Relaxed structures: Pnma PdGe(101) on P63/mmc SrCuAs(11-20)

2 cells of PdGe(101) on 1 of SrCuAs(11-20), with [010] along [1-100]; the film is strained by +4.4% and −0.3% in the plane and −1.8% along its normal. The learned potential PET-MAD placed the film on the substrate, for up to three pairs of terminations. DFT then relaxed up to 6 Å on each side of the interface, with the rest of the substrate held and the rest of the film rigid, and the same atoms of each slab alone.

The interface (22 As, 22 Cu, 24 Ge, 24 Pd and 22 Sr atoms), relaxed in r2SCAN+rVV10:
114
Lattice="7.3473 0 0 0 8.5123 0 0 0 48" pbc="T T F"
As 2.3 2.123 6.705
Sr 0 4.257 6.742
As 5.05 6.378 6.705
Sr 0.003 8.511 6.742
Cu 4.589 2.126 7.069
Cu 2.756 6.377 7.067
As 6.165 2.127 8.832
As 1.184 6.384 8.837
Cu 1.273 2.129 8.861
Sr 3.673 4.254 8.872
Cu 6.076 6.385 8.863
Sr 3.672 8.511 8.869
Sr 7.346 0 10.981
As 2.443 2.125 10.989
Cu 4.895 2.128 10.97
Sr 0.001 4.254 10.981
Cu 2.455 6.385 10.971
As 4.906 6.382 10.991
Sr 3.674 0 13.083
Cu 1.225 2.128 13.083
As 6.123 2.128 13.083
Sr 3.674 4.256 13.083
As 1.225 6.384 13.083
Cu 6.123 6.384 13.083
Sr 0 0 15.204
As 2.449 2.128 15.204
Cu 4.898 2.128 15.204
Sr 0 4.256 15.204
Cu 2.449 6.384 15.204
As 4.898 6.384 15.204
Sr 3.674 0 17.325
Cu 1.225 2.128 17.325
As 6.123 2.128 17.325
Sr 3.674 4.256 17.325
As 1.225 6.384 17.325
Cu 6.123 6.384 17.325
Sr 0 0 19.446
As 2.449 2.128 19.446
Cu 4.898 2.128 19.446
Sr 0 4.256 19.446
Cu 2.449 6.384 19.446
As 4.898 6.384 19.446
Sr 3.674 0 21.567
Cu 1.225 2.128 21.567
As 6.123 2.128 21.567
Sr 3.674 4.256 21.567
As 1.225 6.384 21.567
Cu 6.123 6.384 21.567
Sr 0.004 0 23.685
As 2.444 2.124 23.681
Cu 4.897 2.116 23.678
Sr 0.002 4.253 23.674
Cu 2.465 6.389 23.667
As 4.905 6.381 23.667
Cu 6.189 6.4 25.723
Sr 3.681 0.014 25.827
Cu 1.196 2.115 25.772
As 6.095 2.103 25.805
Sr 3.675 4.216 25.799
As 1.262 6.401 25.767
As 4.916 6.343 27.712
Sr 0.018 4.232 27.756
Cu 2.558 6.35 27.832
As 2.434 2.086 27.859
Sr 7.335 0.074 27.961
Cu 4.83 2.157 27.979
Ge 1.443 6.353 29.872
Ge 6.028 6.421 29.907
Ge 5.515 2.675 30.245
Ge 1.885 2.763 30.332
Pd 3.711 4.526 30.536
Pd 5.585 0.24 30.785
Pd 1.757 0.262 30.775
Pd 7.326 4.422 30.751
Pd 3.704 2.067 32.119
Pd 7.33 2.067 32.228
Ge 3.652 8.077 32.238
Pd 1.867 6.249 32.293
Pd 5.435 6.276 32.307
Ge 0.007 8.052 32.372
Ge 3.674 4.528 32.99
Ge 0 4.54 33.168
Ge 1.867 2.334 33.889
Ge 5.49 2.342 33.897
Ge 1.845 7.37 34.63
Ge 5.504 7.378 34.634
Pd 3.671 0.636 34.749
Pd 0.004 0.647 34.776
Pd 1.865 4.863 34.801
Pd 5.484 4.867 34.795
Pd 0.001 6.663 36.336
Pd 3.674 6.663 36.336
Pd 1.834 2.384 36.375
Pd 5.508 2.384 36.375
Ge 3.672 4.152 36.492
Ge 7.346 4.152 36.492
Ge 3.668 0.652 37.218
Ge 7.342 0.652 37.218
Ge 1.836 6.962 38.08
Ge 5.51 6.962 38.08
Ge 1.836 3.448 38.817
Ge 5.51 3.448 38.817
Pd 0 5.278 38.836
Pd 3.674 5.278 38.836
Pd 1.831 0.919 38.935
Pd 5.505 0.919 38.935
Pd 3.673 2.767 40.332
Pd 7.346 2.767 40.332
Pd 1.84 6.929 40.505
Pd 5.514 6.929 40.505
Ge 0.002 0.222 40.692
Ge 3.675 0.222 40.692
Ge -0.001 5.177 41.29
Ge 3.673 5.177 41.29

The strained slab of Pnma PdGe(101) alone (24 Ge and 24 Pd atoms), relaxed in r2SCAN+rVV10:
48
Lattice="7.3473 0 0 0 8.5123 0 0 0 25.6" pbc="T T F"
Ge 2.401 6.48 7.049
Ge 7.084 6.891 7.3
Ge 1.821 2.668 7.649
Ge 5.539 2.904 7.762
Pd 3.509 4.436 7.929
Pd 0.136 4.506 7.937
Pd 1.732 0.221 8.013
Pd 5.677 0.365 8.072
Pd 3.725 2.01 9.422
Pd 0.06 2.107 9.507
Pd 5.579 6.306 9.485
Ge 3.73 8.047 9.467
Pd 1.835 6.287 9.557
Ge 0.038 8.12 9.755
Ge 3.687 4.605 10.316
Ge 7.338 4.564 10.352
Ge 1.917 2.361 11.18
Ge 5.515 2.357 11.186
Ge 1.864 7.376 11.912
Ge 5.502 7.369 11.879
Pd 3.69 0.633 12.039
Pd 0.011 0.659 12.069
Pd 1.851 4.859 12.053
Pd 5.503 4.873 12.053
Pd 0.011 6.666 13.616
Pd 3.684 6.666 13.616
Pd 1.844 2.387 13.655
Pd 5.518 2.387 13.655
Ge 0.009 4.155 13.772
Ge 3.682 4.155 13.772
Ge 0.005 0.655 14.498
Ge 3.678 0.655 14.498
Ge 1.846 6.965 15.36
Ge 5.52 6.965 15.36
Ge 1.846 3.452 16.097
Ge 5.52 3.452 16.097
Pd 0.01 5.281 16.116
Pd 3.684 5.281 16.116
Pd 1.842 0.922 16.215
Pd 5.515 0.922 16.215
Pd 0.009 2.771 17.612
Pd 3.683 2.771 17.612
Pd 1.85 6.932 17.785
Pd 5.524 6.932 17.785
Ge 0.012 0.225 17.972
Ge 3.685 0.225 17.972
Ge 0.009 5.181 18.57
Ge 3.683 5.181 18.57

The interface (22 As, 22 Cu, 24 Ge, 24 Pd and 22 Sr atoms), relaxed in r2SCAN+rVV10:
114
Lattice="7.3473 0 0 0 8.5123 0 0 0 48" pbc="T T F"
As 2.3 2.123 6.908
Sr 0 4.257 6.945
As 5.05 6.378 6.909
Sr 0.003 8.511 6.946
Cu 4.589 2.126 7.272
Cu 2.756 6.377 7.271
As 6.165 2.127 9.035
As 1.184 6.384 9.041
Cu 1.273 2.129 9.065
Sr 3.673 4.254 9.075
Cu 6.076 6.385 9.067
Sr 3.672 8.511 9.072
Sr 7.346 0 11.184
As 2.443 2.125 11.193
Cu 4.895 2.128 11.173
Sr 0.001 4.254 11.185
Cu 2.455 6.385 11.175
As 4.906 6.382 11.194
Sr 3.674 0 13.287
Cu 1.225 2.128 13.287
As 6.123 2.128 13.287
Sr 3.674 4.256 13.287
As 1.225 6.384 13.287
Cu 6.123 6.384 13.287
Sr 0 0 15.407
As 2.449 2.128 15.407
Cu 4.898 2.128 15.407
Sr 0 4.256 15.407
Cu 2.449 6.384 15.407
As 4.898 6.384 15.407
Sr 3.674 0 17.529
Cu 1.225 2.128 17.529
As 6.123 2.128 17.529
Sr 3.674 4.256 17.529
As 1.225 6.384 17.529
Cu 6.123 6.384 17.529
Sr 0 0 19.649
As 2.449 2.128 19.649
Cu 4.898 2.128 19.649
Sr 0 4.256 19.649
Cu 2.449 6.384 19.649
As 4.898 6.384 19.649
Sr 3.674 0 21.77
Cu 1.225 2.128 21.77
As 6.123 2.128 21.77
Sr 3.674 4.256 21.77
As 1.225 6.384 21.77
Cu 6.123 6.384 21.77
As 2.452 2.122 23.85
Cu 4.881 2.119 23.856
Sr 0.002 4.245 23.893
Cu 2.444 6.368 23.903
As 4.901 6.376 23.883
Sr 0.002 8.494 23.887
Cu 1.171 2.12 25.89
As 6.108 2.111 25.932
Sr 3.675 4.25 26.002
Cu 6.181 6.318 25.961
Sr 3.669 8.483 26.006
As 1.24 6.339 26.056
As 2.457 2.17 27.867
Sr 0.063 0.066 27.988
Cu 4.796 2.066 27.993
As 4.896 6.364 27.961
Sr 7.306 4.069 28.194
Cu 2.418 6.305 28.243
Pd 2.052 1.857 30.3
Pd 3.97 6.118 30.327
Pd 0.299 6.231 30.346
Pd 5.721 1.882 30.356
Ge 2.152 7.902 30.396
Ge 5.725 7.927 30.46
Ge 2.074 4.399 30.916
Ge 5.72 4.348 31.018
Ge 0.231 2.205 31.936
Ge 3.883 2.216 31.963
Ge 3.9 7.209 32.635
Ge 0.186 7.223 32.68
Pd 2.049 0.473 32.796
Pd 0.232 4.705 32.799
Pd 3.879 4.707 32.799
Pd 5.7 0.489 32.858
Pd 0.218 2.202 34.414
Pd 3.877 2.214 34.431
Pd 2.05 6.481 34.361
Pd 5.721 6.479 34.386
Ge 2.045 3.984 34.533
Ge 5.728 3.981 34.514
Ge 2.046 0.487 35.255
Ge 5.719 0.487 35.255
Ge 0.211 6.802 36.114
Ge 3.885 6.802 36.114
Ge 0.21 3.305 36.837
Ge 3.884 3.305 36.837
Pd 2.048 5.093 36.932
Pd 5.721 5.093 36.932
Pd 0.209 0.801 36.983
Pd 3.883 0.801 36.983
Pd 2.048 2.607 38.509
Pd 5.722 2.607 38.509
Pd 0.212 6.86 38.55
Pd 3.885 6.86 38.55
Ge 2.048 0.062 38.734
Ge 5.722 0.062 38.734
Ge 2.047 5.049 39.417
Ge 5.721 5.049 39.417
Ge 0.212 2.85 40.413
Ge 3.886 2.85 40.413
Pd 2.043 1.065 40.938
Pd 5.717 1.065 40.938
Pd 0.21 5.338 40.959
Pd 3.884 5.338 40.959
Ge 0.207 7.847 41.084
Ge 3.881 7.847 41.084

The strained slab of Pnma PdGe(101) alone (24 Ge and 24 Pd atoms), relaxed in r2SCAN+rVV10:
48
Lattice="7.3473 0 0 0 8.5123 0 0 0 24" pbc="T T F"
Pd 0.223 6.254 6.748
Pd 3.893 6.254 6.749
Ge 2.058 7.954 6.675
Ge 5.731 7.952 6.677
Pd 2.058 1.94 6.751
Pd 5.731 1.94 6.753
Ge 2.057 4.449 7.333
Ge 5.732 4.454 7.331
Ge 0.221 2.256 8.304
Ge 3.895 2.255 8.305
Ge 0.22 7.226 9.014
Ge 3.894 7.226 9.014
Pd 2.057 0.446 9.179
Pd 5.73 0.445 9.179
Pd 0.22 4.719 9.192
Pd 3.895 4.718 9.192
Pd 2.058 6.476 10.741
Pd 5.731 6.476 10.741
Pd 0.22 2.172 10.781
Pd 3.893 2.172 10.781
Ge 2.057 3.962 10.897
Ge 5.731 3.962 10.898
Ge 2.055 0.475 11.61
Ge 5.729 0.475 11.61
Ge 0.221 6.79 12.469
Ge 3.895 6.79 12.469
Ge 0.22 3.294 13.192
Ge 3.894 3.294 13.192
Pd 0.219 0.789 13.338
Pd 3.892 0.789 13.338
Pd 2.057 5.082 13.287
Pd 5.731 5.082 13.287
Pd 2.057 2.595 14.865
Pd 5.731 2.595 14.865
Pd 0.221 6.848 14.905
Pd 3.895 6.848 14.905
Ge 2.058 0.05 15.089
Ge 5.731 0.05 15.089
Ge 2.057 5.038 15.773
Ge 5.731 5.038 15.773
Ge 0.222 2.839 16.768
Ge 3.895 2.839 16.768
Pd 2.053 1.054 17.293
Pd 5.726 1.054 17.293
Pd 0.22 5.327 17.314
Pd 3.893 5.327 17.314
Ge 0.217 7.836 17.439
Ge 3.891 7.836 17.439
